Relaxed point defects in MgTiO3 (R-3)

Each is one defect in a periodic cell, named by the atoms that it adds and removes. Nearby atoms may have rearranged, and its site needn't be the most stable one. Unless it was free, the lattice is the bulk crystal's, which may come from another functional.

P in place of one O atom (Mg38O113PTi38, atomic moments summing to 0.6 μB), loosely relaxed in r2SCAN:
190
Lattice="-12.6344 1.4589 4.6264 -7.5806 -10.2122 -4.6264 5.0537 -11.6711 4.6264" pbc="T T T"
O -6.754 -11.824 -3.543
O -9.516 -10.158 -3.467
O -6.638 -8.641 -3.526
Mg -7.62 -10.202 -2.628
Mg -7.58 -13.118 -2.03
Mg -5.068 -8.75 -2.04
Mg -10.136 -8.729 -1.946
O -5.898 -15.89 -1.12
O -8.562 -14.659 -1.12
O -3.517 -14.66 -1.115
O -10.807 -13.204 -1.119
O -5.755 -13.207 -1.134
O -13.483 -11.511 -1.104
O -8.437 -11.497 -1.126
O -3.374 -11.5 -1.126
O -11.118 -10.288 -1.094
O -6.053 -10.293 -1.135
O -13.367 -8.832 -1.074
O -8.287 -8.83 -1.113
O -3.234 -8.831 -1.116
O -10.974 -7.113 -1.069
O -5.908 -7.125 -1.125
O -8.571 -5.909 -1.101
O -3.511 -5.923 -1.118
O -5.755 -4.463 -1.111
Ti -7.573 -16.011 -0.308
Ti -2.506 -16.033 -0.308
Ti -15.169 -11.664 -0.303
Ti -10.115 -11.665 -0.31
Ti -5.063 -11.665 -0.333
Ti -12.663 -7.287 -0.284
Ti -7.585 -7.286 -0.31
Ti -2.53 -7.298 -0.311
Ti -5.065 -2.93 -0.305
Ti -10.107 -14.576 0.302
Ti -5.042 -14.586 0.294
Ti -17.688 -10.176 0.293
Ti -12.642 -10.203 0.326
Ti -7.586 -10.206 0.29
Ti -2.532 -10.212 0.297
Ti -10.122 -5.844 0.328
Ti -5.056 -5.84 0.299
Ti -2.545 -1.512 0.317
Ti -2.651 -18.886 0.441
O -6.918 -17.392 1.135
O -1.795 -17.325 1.116
O -9.135 -15.945 1.116
O -4.079 -15.948 1.12
O -11.784 -14.728 1.102
O -6.742 -14.75 1.093
O -1.683 -14.713 1.1
O -14.471 -13.035 1.109
O -9.409 -13.036 1.1
O -4.363 -13.041 1.096
O -16.714 -11.58 1.092
O -11.649 -11.58 1.119
O -6.598 -11.587 1.084
O -1.548 -11.583 1.109
O -14.33 -10.375 1.12
O -9.266 -10.372 1.103
O -4.214 -10.381 1.089
O -17.008 -8.664 1.117
O -11.945 -8.67 1.134
O -6.885 -8.668 1.097
O -1.83 -8.677 1.112
O -14.188 -7.196 1.13
O -9.126 -7.212 1.119
O -4.067 -7.213 1.104
O -16.865 -5.996 1.113
O -11.8 -6.004 1.142
O -6.739 -6.004 1.108
O -1.678 -6.011 1.119
O -9.413 -4.305 1.119
O -4.36 -4.307 1.112
O 0.705 -4.303 1.109
O -1.542 -2.856 1.123
O -6.6 -2.843 1.112
O -4.227 -1.652 1.13
O -6.741 -20.284 1.247
O -4.298 -19.099 1.229
Mg -10.139 -17.479 2.038
Mg 0.004 -17.49 2.014
Mg -17.68 -13.134 2.015
Mg -12.637 -13.107 2.012
Mg -7.58 -13.126 1.99
Mg -2.546 -13.129 2.006
Mg -10.108 -8.753 2.024
Mg -5.055 -8.76 1.988
Mg -0.006 -8.763 2.033
Mg -15.176 -8.747 2.017
Mg -12.645 -4.385 2.027
Mg -7.585 -4.382 2.014
Mg -2.53 -4.387 2.022
Mg -5.099 -17.465 2.061
Mg -5.097 -0.027 2.061
Mg -10.123 -20.395 2.617
Mg -12.593 -15.981 2.591
Mg -7.602 -16.039 2.611
Mg -2.524 -16.043 2.599
Mg -15.169 -11.662 2.603
Mg -10.101 -11.669 2.599
Mg -5.061 -11.685 2.576
Mg -0.064 -11.683 2.581
Mg -12.627 -7.297 2.623
Mg -7.576 -7.29 2.59
Mg -2.536 -7.295 2.596
Mg 2.538 -7.335 2.63
Mg -15.149 -2.924 2.606
Mg -10.117 -2.933 2.597
Mg -5.055 -2.922 2.607
O -5.878 -10.047 3.44
O -10.962 -18.78 3.524
O -8.578 -17.587 3.523
O -13.529 -17.509 3.478
O -15.868 -16.103 3.546
O -10.796 -16.11 3.51
O -5.772 -16.137 3.523
O 1.669 -14.456 3.519
O -13.474 -14.384 3.493
O -8.431 -14.421 3.502
O -3.37 -14.432 3.5
O -6.029 -13.256 3.47
O -11.09 -13.204 3.511
O -1.005 -13.232 3.509
O -8.259 -11.77 3.464
O -3.236 -11.766 3.496
O -13.329 -11.733 3.502
O -10.95 -10.043 3.505
O -0.863 -10.047 3.536
O -13.622 -8.832 3.515
O -8.556 -8.837 3.483
O -3.508 -8.849 3.484
O -10.792 -7.39 3.536
O -5.741 -7.361 3.487
O -0.727 -7.361 3.534
O -13.474 -5.681 3.525
O -8.419 -5.675 3.517
O -3.365 -5.659 3.501
O -11.083 -4.478 3.524
O -6.043 -4.452 3.492
O -13.325 -3.031 3.517
O -8.285 -2.998 3.51
O -10.97 -1.286 3.475
O -8.552 -0.084 3.499
O 1.684 -11.825 3.555
O 1.471 -8.831 3.553
Ti -7.558 -10.214 4.238
Ti -12.687 -18.903 4.284
Ti -10.117 -14.576 4.329
Ti -5.046 -14.602 4.309
Ti -12.628 -10.203 4.311
Ti -2.552 -10.238 4.31
Ti -10.098 -5.847 4.334
Ti -5.049 -5.823 4.295
Ti -12.621 -1.489 4.323
Ti 2.173 -10.291 4.471
Ti -10.13 -17.51 4.938
Ti -7.578 -13.175 4.886
Ti -12.639 -13.115 4.925
Ti -2.517 -13.148 4.919
Ti -10.085 -8.782 4.944
Ti -5.027 -8.749 4.886
Ti -12.63 -4.396 4.941
Ti -7.587 -4.347 4.912
Ti -0.104 -8.67 4.959
O -6.754 -11.656 5.616
O -9.106 -10.217 5.649
O -6.705 -8.949 5.637
O -9.42 -15.964 5.741
O -11.644 -14.484 5.737
O -6.599 -14.526 5.724
O -9.245 -13.29 5.733
O -4.196 -13.335 5.726
O -11.946 -11.58 5.732
O -1.849 -11.598 5.736
O -4.061 -10.132 5.714
O -11.77 -8.927 5.75
O -4.361 -7.198 5.709
O -6.551 -5.689 5.715
O -9.25 -4.556 5.746
O -1.751 -8.89 5.754
O -9.359 -7.244 5.757
O -11.637 -5.77 5.753
Mg -7.415 -7.226 6.537
Mg -4.95 -11.713 6.612
Mg -10.14 -11.674 6.655
Mg -7.41 -10.572 7.058
O -8.599 -11.841 8.115
O -5.691 -10.306 8.099
P -8.422 -8.786 8.096

Rh in place of one Ti atom (Mg16O48RhTi15, charge -1), loosely relaxed in r2SCAN:
80
Lattice="-5.0537 -8.7533 0 -10.1075 0 0 -5.0537 -2.9178 -9.2528" pbc="T T T"
Ti -15.157 -8.753 -8.929
Ti -10.106 -8.747 -8.933
Ti -12.625 -4.383 -8.934
Ti -7.592 -4.384 -8.933
O -14.188 -10.141 -8.13
O -9.12 -10.127 -8.143
O -16.848 -8.901 -8.133
O -11.793 -8.921 -8.136
O -14.446 -7.218 -8.131
O -9.415 -7.212 -8.119
O -6.591 -5.752 -8.135
O -11.644 -5.75 -8.117
O -14.316 -4.544 -8.145
O -9.263 -4.546 -8.116
O -11.938 -2.833 -8.137
O -6.886 -2.837 -8.145
Mg -5.054 -2.918 -7.253
Mg -12.607 -7.302 -7.197
Mg -7.588 -7.268 -7.199
Mg -10.127 -2.937 -7.197
Mg -17.66 -10.163 -6.657
Mg -12.689 -10.212 -6.654
Mg -15.13 -5.882 -6.655
Mg -10.104 -5.835 -6.56
O -10.884 -10.284 -5.799
O -5.864 -4.283 -5.797
O -13.57 -2.936 -5.799
O -15.849 -10.287 -5.743
O -13.485 -8.582 -5.74
O -8.437 -8.578 -5.738
O -16.144 -7.387 -5.744
O -11.083 -7.396 -5.693
O -13.314 -5.908 -5.739
O -8.262 -5.901 -5.694
O -10.97 -4.207 -5.695
O -8.567 -3.017 -5.738
Ti -10.085 -8.854 -4.88
Ti -15.163 -8.752 -4.914
Ti -12.731 -4.343 -4.877
Ti -7.503 -4.305 -4.877
Rh -5.051 -2.915 -4.487
Ti -12.59 -7.295 -4.313
Ti -7.605 -7.257 -4.314
Ti -10.124 -2.961 -4.312
O -11.647 -8.689 -3.485
O -6.593 -8.648 -3.508
O -14.299 -7.47 -3.506
O -9.253 -7.439 -3.479
O -11.926 -5.773 -3.48
O -6.867 -5.744 -3.487
O -4.023 -4.372 -3.487
O -9.143 -4.296 -3.477
O -11.806 -3.074 -3.487
O -6.828 -3.083 -3.487
O -9.429 -1.389 -3.508
O -4.308 -1.297 -3.485
Mg -10.109 -5.837 -2.587
Mg -5.042 -5.841 -2.611
Mg -7.592 -1.466 -2.61
Mg -2.526 -1.445 -2.611
Mg -15.159 -8.751 -2.036
Mg -10.106 -8.763 -2.012
Mg -12.641 -4.371 -2.012
Mg -7.572 -4.373 -2.01
O -13.335 -8.835 -1.106
O -8.279 -8.834 -1.095
O -10.948 -7.132 -1.093
O -5.895 -7.133 -1.106
O -13.619 -5.917 -1.096
O -8.564 -5.916 -1.092
O -10.809 -4.457 -1.092
O -5.748 -4.459 -1.086
O -8.422 -2.754 -1.095
O -3.368 -2.749 -1.085
O -11.09 -1.538 -1.109
O -6.041 -1.542 -1.088
Ti -12.639 -7.296 -0.306
Ti -7.573 -7.298 -0.304
Ti -10.108 -2.908 -0.307
Ti -5.056 -2.916 -0.289

Rh in place of one Ti atom (Mg16O48RhTi15, charge +1, atomic moments summing to 1.9 μB), loosely relaxed in r2SCAN:
80
Lattice="-5.0537 -8.7533 0 -10.1075 0 0 -5.0537 -2.9178 -9.2528" pbc="T T T"
Ti -15.16 -8.755 -8.942
Ti -10.112 -8.748 -8.941
Ti -12.627 -4.374 -8.944
Ti -7.58 -4.383 -8.942
O -14.178 -10.13 -8.137
O -9.119 -10.114 -8.138
O -16.843 -8.913 -8.138
O -11.788 -8.928 -8.127
O -14.462 -7.214 -8.139
O -9.41 -7.207 -8.147
O -11.646 -5.752 -8.145
O -6.588 -5.743 -8.126
O -14.309 -4.544 -8.137
O -9.266 -4.542 -8.148
O -11.946 -2.834 -8.129
O -6.891 -2.841 -8.134
Mg -5.049 -2.911 -7.302
Mg -12.63 -7.296 -7.247
Mg -7.582 -7.288 -7.245
Mg -10.113 -2.92 -7.245
Mg -17.677 -10.185 -6.659
Mg -12.661 -10.214 -6.656
Mg -15.145 -5.85 -6.659
Mg -10.106 -5.833 -6.676
O -15.852 -10.296 -5.731
O -10.834 -10.302 -5.727
O -13.477 -8.578 -5.731
O -8.431 -8.579 -5.735
O -16.153 -7.376 -5.733
O -11.084 -7.377 -5.745
O -13.327 -5.917 -5.734
O -8.282 -5.907 -5.743
O -10.952 -4.216 -5.744
O -5.877 -4.216 -5.727
O -13.607 -2.973 -5.74
O -8.57 -3.009 -5.734
Ti -15.162 -8.749 -4.931
Ti -10.106 -8.707 -4.918
Ti -12.596 -4.407 -4.921
Ti -7.633 -4.396 -4.906
Rh -5.045 -2.932 -4.441
Ti -12.653 -7.309 -4.316
Ti -7.56 -7.309 -4.317
Ti -10.111 -2.894 -4.317
O -11.641 -8.662 -3.514
O -6.59 -8.67 -3.507
O -14.322 -7.456 -3.507
O -9.269 -7.484 -3.519
O -6.888 -5.757 -3.515
O -11.951 -5.74 -3.519
O -9.11 -4.29 -3.517
O -4.082 -4.292 -3.502
O -11.792 -3.095 -3.513
O -6.751 -3.052 -3.519
O -9.415 -1.372 -3.51
O -4.324 -1.416 -3.516
Mg -10.109 -5.84 -2.6
Mg -5.072 -5.838 -2.584
Mg -2.503 -1.472 -2.59
Mg -7.58 -1.436 -2.597
Mg -15.159 -8.75 -2.003
Mg -10.111 -8.75 -1.995
Mg -12.621 -4.377 -1.986
Mg -7.584 -4.385 -1.997
O -13.328 -8.829 -1.11
O -8.274 -8.839 -1.119
O -10.955 -7.123 -1.114
O -5.9 -7.128 -1.106
O -13.623 -5.918 -1.117
O -8.568 -5.929 -1.117
O -10.79 -4.455 -1.114
O -5.759 -4.456 -1.114
O -3.366 -2.754 -1.119
O -8.42 -2.747 -1.119
O -11.088 -1.543 -1.108
O -6.04 -1.538 -1.121
Ti -12.637 -7.286 -0.309
Ti -7.584 -7.299 -0.309
Ti -10.099 -2.915 -0.309
Ti -5.056 -2.915 -0.324

Rh in place of one Ti atom (Mg16O48RhTi15, charge +3, atomic moments summing to 1.9 μB), loosely relaxed in r2SCAN:
80
Lattice="-5.0537 -8.7533 0 -10.1075 0 0 -5.0537 -2.9178 -9.2528" pbc="T T T"
Ti -10.099 -8.757 -8.938
Ti -15.16 -8.749 -8.938
Ti -12.635 -4.365 -8.939
Ti -7.566 -4.376 -8.938
O -9.41 -7.206 -8.168
O -11.642 -5.756 -8.166
O -9.268 -4.542 -8.167
O -14.173 -10.129 -8.141
O -9.12 -10.109 -8.118
O -16.843 -8.918 -8.137
O -11.785 -8.932 -8.127
O -14.46 -7.213 -8.137
O -6.585 -5.742 -8.124
O -14.305 -4.554 -8.125
O -11.956 -2.827 -8.12
O -6.891 -2.843 -8.121
Mg -12.634 -7.293 -7.257
Mg -7.583 -7.294 -7.258
Mg -10.112 -2.915 -7.259
Mg -5.046 -2.921 -7.317
Mg -15.145 -5.856 -6.651
Mg -10.107 -5.836 -6.712
Mg -17.675 -10.188 -6.644
Mg -12.658 -10.214 -6.649
O -11.088 -7.357 -5.764
O -8.298 -5.919 -5.769
O -10.937 -4.226 -5.768
O -15.842 -10.302 -5.723
O -10.801 -10.313 -5.71
O -13.473 -8.571 -5.727
O -8.428 -8.586 -5.718
O -16.161 -7.383 -5.726
O -13.335 -5.909 -5.715
O -5.879 -4.203 -5.7
O -13.63 -2.987 -5.705
O -8.56 -3 -5.716
Ti -15.157 -8.749 -4.934
Ti -10.123 -8.645 -4.921
Ti -12.531 -4.41 -4.926
Ti -7.671 -4.448 -4.919
Rh -5.054 -2.917 -4.431
Ti -12.684 -7.3 -4.322
Ti -7.549 -7.343 -4.324
Ti -10.088 -2.869 -4.321
O -11.635 -8.663 -3.532
O -6.589 -8.677 -3.498
O -14.328 -7.463 -3.501
O -9.275 -7.494 -3.524
O -11.966 -5.725 -3.522
O -6.893 -5.743 -3.538
O -9.087 -4.289 -3.522
O -4.148 -4.252 -3.498
O -11.793 -3.1 -3.533
O -6.682 -3.024 -3.519
O -4.341 -1.451 -3.516
O -9.407 -1.369 -3.497
Mg -5.097 -5.873 -2.572
Mg -10.111 -5.837 -2.612
Mg -2.48 -1.484 -2.579
Mg -7.584 -1.404 -2.571
Mg -15.16 -8.754 -1.987
Mg -10.107 -8.723 -1.974
Mg -12.598 -4.391 -1.968
Mg -7.617 -4.394 -1.974
O -8.267 -8.85 -1.122
O -13.331 -8.829 -1.096
O -10.963 -7.112 -1.122
O -5.901 -7.128 -1.098
O -13.633 -5.922 -1.121
O -8.576 -5.944 -1.124
O -10.776 -4.458 -1.118
O -5.774 -4.454 -1.147
O -3.371 -2.764 -1.148
O -8.418 -2.737 -1.122
O -11.094 -1.551 -1.1
O -6.031 -1.526 -1.134
Ti -12.632 -7.282 -0.304
Ti -7.595 -7.304 -0.308
Ti -10.092 -2.925 -0.302
Ti -5.06 -2.908 -0.337

Rh in place of one Ti atom (Mg16O48RhTi15, charge -3), loosely relaxed in r2SCAN:
80
Lattice="-5.0537 -8.7533 0 -10.1075 0 0 -5.0537 -2.9178 -9.2528" pbc="T T T"
Ti -15.173 -8.755 -8.924
Ti -10.095 -8.733 -8.912
Ti -12.621 -4.399 -8.942
Ti -7.598 -4.376 -8.915
O -11.817 -8.903 -8.177
O -14.445 -7.213 -8.154
O -9.395 -7.204 -8.159
O -11.642 -5.77 -8.183
O -6.597 -5.784 -8.183
O -14.322 -4.535 -8.166
O -9.278 -4.541 -8.161
O -11.924 -2.837 -8.152
O -14.206 -10.142 -8.127
O -9.122 -10.145 -8.133
O -16.85 -8.898 -8.114
O -6.888 -2.828 -8.145
Mg -12.61 -7.299 -7.211
Mg -7.591 -7.264 -7.19
Mg -10.134 -2.943 -7.187
Mg -5.071 -2.909 -7.062
Mg -15.137 -5.88 -6.672
Mg -17.685 -10.17 -6.628
Mg -12.703 -10.217 -6.65
Mg -10.106 -5.831 -6.61
O -10.897 -10.181 -5.914
O -5.97 -4.325 -5.939
O -13.51 -8.595 -5.771
O -16.132 -7.386 -5.776
O -13.319 -5.94 -5.802
O -13.554 -2.974 -5.836
O -15.874 -10.288 -5.744
O -8.444 -8.565 -5.747
O -11.107 -7.36 -5.731
O -8.278 -5.907 -5.716
O -10.965 -4.22 -5.708
O -8.59 -3.005 -5.726
Ti -10.164 -8.896 -4.932
Ti -15.175 -8.738 -4.925
Ti -12.799 -4.323 -4.917
Ti -7.391 -4.28 -4.896
Ti -12.592 -7.244 -4.344
Ti -7.683 -7.243 -4.346
Ti -10.137 -2.987 -4.339
O -11.686 -8.675 -3.531
O -6.594 -8.619 -3.516
O -14.297 -7.533 -3.511
O -9.254 -7.306 -3.457
O -11.84 -5.811 -3.484
O -6.876 -5.739 -3.516
O -14.068 -4.785 -3.504
O -11.91 -3.067 -3.513
O -6.764 -3.106 -3.482
Rh -4.638 -2.931 -3.497
O -9.442 -1.418 -3.51
O -9.361 -9.742 -3.424
O -9.16 -4.25 -3.442
Mg -7.574 -1.479 -2.661
Mg -5.116 -5.978 -2.582
Mg -10.089 -5.777 -2.566
Mg -2.495 -1.357 -2.579
Mg -15.132 -8.788 -2.058
Mg -10.13 -8.642 -2.009
Mg -12.623 -4.459 -2.035
Mg -7.579 -4.376 -2.047
O -13.333 -8.832 -1.118
O -8.293 -8.824 -1.063
O -5.89 -7.186 -1.109
O -10.966 -7.094 -1.074
O -13.63 -5.941 -1.057
O -8.561 -5.909 -1.087
O -10.811 -4.45 -1.1
O -5.782 -4.534 -1.094
O -8.419 -2.751 -1.107
O -3.281 -2.766 -1.115
O -11.077 -1.518 -1.12
O -6.059 -1.475 -1.118
Ti -5.045 -2.916 -0.478
Ti -12.663 -7.322 -0.269
Ti -7.558 -7.288 -0.292
Ti -10.112 -2.892 -0.309

Rh in place of one Ti atom (Mg16O48RhTi15, charge +2, atomic moments summing to 2.8 μB), loosely relaxed in r2SCAN:
80
Lattice="-5.0537 -8.7533 0 -10.1075 0 0 -5.0537 -2.9178 -9.2528" pbc="T T T"
Ti -15.16 -8.754 -8.94
Ti -10.115 -8.752 -8.94
Ti -12.627 -4.37 -8.943
Ti -7.576 -4.385 -8.941
O -9.408 -7.209 -8.158
O -11.643 -5.754 -8.159
O -9.267 -4.543 -8.159
O -14.177 -10.128 -8.136
O -9.121 -10.112 -8.127
O -16.843 -8.916 -8.136
O -11.787 -8.929 -8.122
O -14.463 -7.214 -8.137
O -6.586 -5.743 -8.12
O -14.301 -4.549 -8.128
O -11.949 -2.833 -8.121
O -6.896 -2.846 -8.128
Mg -12.634 -7.292 -7.26
Mg -7.582 -7.294 -7.258
Mg -10.107 -2.918 -7.26
Mg -5.052 -2.918 -7.327
Mg -17.677 -10.189 -6.659
Mg -12.658 -10.214 -6.661
Mg -15.146 -5.855 -6.66
Mg -10.105 -5.835 -6.71
O -11.088 -7.359 -5.757
O -8.293 -5.919 -5.756
O -10.94 -4.224 -5.759
O -15.849 -10.302 -5.725
O -10.813 -10.311 -5.711
O -13.473 -8.575 -5.726
O -8.429 -8.589 -5.722
O -16.159 -7.38 -5.727
O -13.334 -5.911 -5.718
O -5.876 -4.207 -5.712
O -13.631 -2.985 -5.714
O -8.564 -3.003 -5.723
Ti -15.161 -8.75 -4.934
Ti -10.115 -8.652 -4.925
Ti -12.544 -4.417 -4.927
Ti -7.663 -4.428 -4.925
Rh -5.055 -2.92 -4.437
Ti -12.673 -7.308 -4.316
Ti -7.548 -7.322 -4.315
Ti -10.098 -2.876 -4.317
O -11.634 -8.667 -3.524
O -6.59 -8.677 -3.503
O -14.327 -7.46 -3.503
O -9.274 -7.492 -3.521
O -11.961 -5.73 -3.521
O -6.893 -5.742 -3.526
O -9.09 -4.285 -3.521
O -4.136 -4.272 -3.517
O -11.798 -3.097 -3.528
O -6.693 -3.039 -3.521
O -9.406 -1.37 -3.503
O -4.343 -1.444 -3.522
Mg -5.091 -5.863 -2.568
Mg -10.108 -5.834 -2.599
Mg -2.488 -1.477 -2.569
Mg -7.583 -1.417 -2.571
Mg -15.158 -8.753 -1.987
Mg -10.115 -8.72 -1.966
Mg -12.605 -4.384 -1.97
Mg -7.599 -4.395 -1.97
O -13.328 -8.827 -1.102
O -8.273 -8.843 -1.123
O -10.965 -7.108 -1.117
O -5.902 -7.132 -1.102
O -13.629 -5.918 -1.125
O -8.573 -5.939 -1.119
O -10.781 -4.453 -1.117
O -5.761 -4.455 -1.135
O -3.365 -2.763 -1.136
O -8.417 -2.742 -1.122
O -11.087 -1.546 -1.104
O -6.03 -1.533 -1.137
Ti -12.64 -7.278 -0.304
Ti -7.589 -7.302 -0.306
Ti -10.093 -2.917 -0.305
Ti -5.053 -2.916 -0.335

Rh in place of one Ti atom (Mg38O114RhTi37, atomic moments summing to 1 μB), relaxed in r2SCAN:
190
Lattice="-12.6344 1.4589 4.6264 -7.5806 -10.2122 -4.6264 5.0537 -11.6711 4.6264" pbc="T T T"
O -6.738 -11.836 -3.514
O -9.422 -10.135 -3.521
O -6.6 -8.664 -3.522
Mg -7.595 -10.203 -2.649
Mg -7.568 -13.153 -2.027
Mg -10.149 -8.755 -2.037
Mg -5.048 -8.731 -2.036
O -8.339 -8.797 -1.157
O -5.9 -15.887 -1.115
O -8.566 -14.68 -1.115
O -3.511 -14.681 -1.114
O -10.798 -13.201 -1.107
O -5.744 -13.22 -1.121
O -13.485 -11.507 -1.112
O -8.402 -11.539 -1.12
O -3.39 -11.505 -1.091
O -11.102 -10.309 -1.125
O -6.037 -10.268 -1.14
O -13.333 -8.836 -1.115
O -3.23 -8.834 -1.116
O -10.959 -7.126 -1.114
O -5.907 -7.13 -1.114
O -8.565 -5.917 -1.105
O -3.516 -5.926 -1.112
O -5.754 -4.462 -1.111
Ti -7.582 -16.052 -0.306
Ti -2.524 -16.05 -0.31
Ti -15.166 -11.675 -0.306
Ti -10.113 -11.656 -0.286
Ti -5.093 -11.695 -0.26
Ti -12.639 -7.293 -0.306
Ti -7.585 -7.294 -0.3
Ti -2.528 -7.301 -0.305
Ti -5.058 -2.92 -0.308
Rh -7.57 -10.182 0.157
Ti -2.534 -18.962 0.302
Ti -10.108 -14.586 0.309
Ti -5.054 -14.602 0.308
Ti -17.689 -10.212 0.309
Ti -12.641 -10.21 0.305
Ti -2.539 -10.225 0.305
Ti -10.109 -5.837 0.31
Ti -5.052 -5.839 0.312
Ti -2.533 -1.466 0.303
O -6.605 -20.347 1.108
O -4.216 -19.133 1.109
O -6.886 -17.432 1.115
O -1.832 -17.427 1.113
O -9.124 -15.964 1.113
O -4.068 -15.97 1.114
O -11.791 -14.752 1.113
O -6.734 -14.768 1.114
O -1.682 -14.759 1.113
O -9.413 -13.051 1.117
O -4.347 -13.064 1.112
O -14.468 -13.048 1.116
O -6.546 -11.651 1.13
O -16.705 -11.585 1.114
O -11.644 -11.582 1.111
O -1.543 -11.589 1.114
O -14.319 -10.378 1.115
O -9.295 -10.376 1.102
O -4.208 -10.377 1.124
O -16.998 -8.671 1.118
O -11.944 -8.672 1.11
O -6.842 -8.659 1.107
O -1.835 -8.676 1.11
O -14.182 -7.21 1.115
O -9.115 -7.213 1.115
O -4.07 -7.21 1.117
O -16.85 -5.997 1.112
O -11.791 -6.005 1.116
O -6.737 -6.005 1.117
O -1.683 -6.003 1.115
O -9.412 -4.302 1.119
O -4.358 -4.298 1.115
O 0.7 -4.298 1.112
O -6.596 -2.835 1.115
O -1.542 -2.831 1.118
O -4.213 -1.63 1.11
Mg -10.109 -17.506 2.022
Mg -5.056 -17.51 2.023
Mg -0.003 -17.501 2.021
Mg -17.684 -13.135 2.02
Mg -12.634 -13.127 2.022
Mg -7.578 -13.125 2.011
Mg -2.526 -13.132 2.023
Mg -15.169 -8.757 2.029
Mg -10.106 -8.754 2.008
Mg -5.042 -8.765 2.035
Mg -0.006 -8.758 2.017
Mg -12.636 -4.379 2.023
Mg -7.581 -4.377 2.024
Mg -2.527 -4.377 2.024
Mg -5.064 -0.009 2.017
Mg -10.111 -20.425 2.606
Mg -12.634 -16.047 2.605
Mg -7.583 -16.049 2.606
Mg -2.529 -16.049 2.606
Mg -15.172 -11.664 2.617
Mg -10.092 -11.672 2.61
Mg -5.066 -11.67 2.614
Mg -0.003 -11.673 2.602
Mg -12.638 -7.298 2.607
Mg -7.583 -7.291 2.616
Mg -2.527 -7.296 2.606
Mg 2.524 -7.299 2.603
Mg -15.163 -2.922 2.606
Mg -10.111 -2.92 2.608
Mg -5.051 -2.918 2.609
O -10.955 -18.8 3.513
O -13.623 -17.591 3.508
O -8.57 -17.592 3.516
O -15.86 -16.131 3.51
O -10.806 -16.129 3.515
O -5.752 -16.134 3.515
O -13.478 -14.424 3.512
O -8.427 -14.424 3.514
O -3.372 -14.427 3.516
O 1.679 -14.426 3.512
O -11.092 -13.214 3.513
O -6.038 -13.225 3.523
O -0.987 -13.218 3.513
O -13.334 -11.753 3.512
O -8.274 -11.758 3.518
O -3.229 -11.756 3.515
O 1.826 -11.756 3.506
O -10.953 -10.047 3.508
O -5.893 -10.044 3.525
O -0.849 -10.049 3.512
O -13.623 -8.844 3.507
O -8.565 -8.84 3.503
O -3.511 -8.837 3.52
O 1.537 -8.843 3.508
O -10.804 -7.376 3.508
O -5.752 -7.376 3.515
O -0.699 -7.38 3.513
O -13.481 -5.671 3.514
O -8.427 -5.669 3.514
O -3.374 -5.668 3.511
O -11.095 -4.464 3.515
O -6.04 -4.461 3.514
O -13.334 -2.999 3.515
O -8.281 -3 3.514
O -10.954 -1.293 3.514
O -8.569 -0.085 3.516
Ti -12.639 -18.965 4.313
Ti -10.107 -14.588 4.318
Ti -5.055 -14.594 4.323
Ti -12.637 -10.211 4.315
Ti -7.581 -10.214 4.309
Ti -2.53 -10.215 4.319
Ti 2.522 -10.215 4.31
Ti -10.11 -5.839 4.318
Ti -5.053 -5.836 4.319
Ti -12.637 -1.459 4.317
Ti -10.11 -17.506 4.936
Ti -12.634 -13.13 4.933
Ti -7.58 -13.133 4.936
Ti -2.531 -13.134 4.935
Ti -10.109 -8.757 4.928
Ti -5.056 -8.753 4.942
Ti -0.007 -8.755 4.932
Ti -12.637 -4.381 4.936
Ti -7.58 -4.377 4.936
O -9.412 -15.969 5.742
O -11.651 -14.503 5.741
O -6.596 -14.508 5.744
O -9.264 -13.3 5.742
O -4.21 -13.301 5.745
O -11.939 -11.591 5.738
O -6.884 -11.592 5.74
O -1.835 -11.593 5.741
O -9.124 -10.128 5.734
O -4.07 -10.128 5.745
O -11.791 -8.921 5.735
O -6.739 -8.92 5.74
O -1.684 -8.922 5.742
O -9.412 -7.216 5.736
O -4.357 -7.21 5.743
O -11.652 -5.754 5.739
O -6.596 -5.75 5.74
O -9.264 -4.546 5.74
Mg -10.109 -11.673 6.642
Mg -5.056 -11.673 6.648
Mg -7.582 -7.295 6.643
Mg -7.583 -10.214 7.224
O -8.568 -11.757 8.138
O -5.756 -10.294 8.14
O -8.428 -8.59 8.136
